Relaxed crystal structures

Sr2Hf3O8 (C2/m), relaxed in B3LYP:
{"group": "C2/m", "cell": {"a": 11.968, "b": 6.571, "c": 5.5, "beta": 110.67}, "sites": [["Sr", "4i", 0.2807, 0, 0.8411], ["Hf", "2a", 0, 0, 0], ["Hf", "4h", 0, 0.263, 0.5], ["O", "4i", 0.0954, 0, 0.406], ["O", "4i", 0.3985, 0, 0.548], ["O", "8j", 0.1022, 0.2168, 0.8902]]}
